Relaxed structures: Pnnm CuSe2(010) on P63/mmc La(0001)

4 cells of CuSe2(010) on 6 of La(0001), with [001] along [11-20]; the film is strained by +0.4% and −2.7% in the plane and +2.1% along its normal. The learned potential PET-MAD placed the film on the substrate, for up to three pairs of terminations. DFT then relaxed up to 6 Å on each side of the interface, with the rest of the substrate held and the rest of the film rigid, and the same atoms of each slab alone.

The interface (16 Cu, 24 La and 32 Se atoms), relaxed in r2SCAN+rVV10:
72
Lattice="3.7503 0 0 0 19.487 0 0 0 35.84" pbc="T T F"
La 0.004 2.159 7.056
La 1.879 5.407 7.056
La 0.004 8.655 7.056
La 1.879 11.903 7.056
La 0.004 15.15 7.056
La 1.879 18.398 7.056
La 1.887 3.236 9.825
La 0.012 6.484 9.825
La 1.887 9.732 9.825
La 0.012 12.98 9.825
La 1.887 16.228 9.825
La 0.012 19.475 9.825
La 2.981 8.643 12.499
La 2.636 18.473 12.511
La 3.044 3.776 12.632
La 2.622 13.428 12.64
La 0.99 1.353 13.814
La 1.141 6.255 13.848
La 0.688 11.013 13.794
La 0.573 16.013 13.768
Se 2.771 1.382 16.511
Se 2.667 11.137 16.496
Se 2.655 15.996 16.512
Se 2.786 6.264 16.558
La 0.889 3.81 16.727
La 0.845 8.687 16.707
La 0.789 13.559 16.711
La 0.829 18.41 16.7
Cu 2.748 0.629 18.928
Cu 2.703 10.385 18.923
Cu 2.715 15.242 18.931
Cu 2.746 5.494 18.951
Se 0.867 4.111 19.435
Se 0.826 9.008 19.417
Se 0.846 13.859 19.42
Se 0.876 18.732 19.412
Se 2.734 1.817 21.096
Se 2.725 6.697 21.097
Se 2.724 11.568 21.099
Se 2.735 16.437 21.09
Cu 0.849 3.328 21.871
Cu 0.846 8.204 21.857
Cu 0.858 13.075 21.864
Cu 0.863 17.943 21.856
Se 2.717 4.862 22.557
Se 2.718 9.731 22.55
Se 2.739 14.604 22.552
Se 2.739 19.471 22.551
Se 0.856 2.411 24.295
Se 0.856 7.283 24.295
Se 0.856 12.155 24.295
Se 0.856 17.026 24.295
Cu 2.729 0.916 25.02
Cu 2.729 5.788 25.02
Cu 2.729 10.659 25.02
Cu 2.729 15.531 25.02
Se 0.853 4.288 25.681
Se 0.853 9.16 25.681
Se 0.853 14.031 25.681
Se 0.853 18.903 25.681
Se 2.731 1.792 27.595
Se 2.731 6.664 27.595
Se 2.731 11.536 27.595
Se 2.731 16.407 27.595
Cu 0.856 3.402 28.002
Cu 0.856 8.274 28.002
Cu 0.856 13.145 28.002
Cu 0.856 18.017 28.002
Se 2.731 4.734 28.924
Se 2.731 9.606 28.924
Se 2.731 14.478 28.924
Se 2.731 19.349 28.924

The strained slab of Pnnm CuSe2(010) alone (16 Cu and 32 Se atoms), relaxed in r2SCAN+rVV10:
48
Lattice="3.7503 0 0 0 19.487 0 0 0 24" pbc="T T F"
Se 0.893 2.335 6.47
Se 0.893 7.205 6.47
Se 0.892 12.077 6.47
Se 0.892 16.95 6.469
Cu 2.768 1.005 7.39
Cu 2.768 5.877 7.392
Cu 2.768 10.748 7.391
Cu 2.768 15.62 7.39
Se 0.892 9.171 7.749
Se 0.892 14.044 7.748
Se 0.893 18.916 7.748
Se 0.893 4.299 7.751
Se 2.77 1.909 9.721
Se 2.769 6.781 9.722
Se 2.769 11.653 9.721
Se 2.769 16.524 9.721
Cu 0.894 3.403 10.393
Cu 0.893 8.274 10.397
Cu 0.894 13.145 10.398
Cu 0.894 18.016 10.397
Se 2.769 0.014 11.078
Se 2.769 4.886 11.079
Se 2.769 9.758 11.078
Se 2.769 14.629 11.078
Se 0.898 2.454 12.871
Se 0.898 7.325 12.871
Se 0.898 12.197 12.871
Se 0.898 17.069 12.871
Cu 2.771 0.958 13.596
Cu 2.771 5.83 13.596
Cu 2.771 10.702 13.596
Cu 2.771 15.574 13.596
Se 0.895 4.33 14.257
Se 0.895 9.202 14.257
Se 0.895 14.074 14.257
Se 0.895 18.946 14.257
Se 2.773 1.835 16.171
Se 2.773 6.706 16.171
Se 2.773 11.578 16.171
Se 2.773 16.45 16.171
Cu 0.899 3.444 16.578
Cu 0.899 8.316 16.578
Cu 0.899 13.188 16.578
Cu 0.899 18.059 16.578
Se 2.774 4.777 17.5
Se 2.773 9.649 17.5
Se 2.774 14.52 17.5
Se 2.774 19.392 17.5
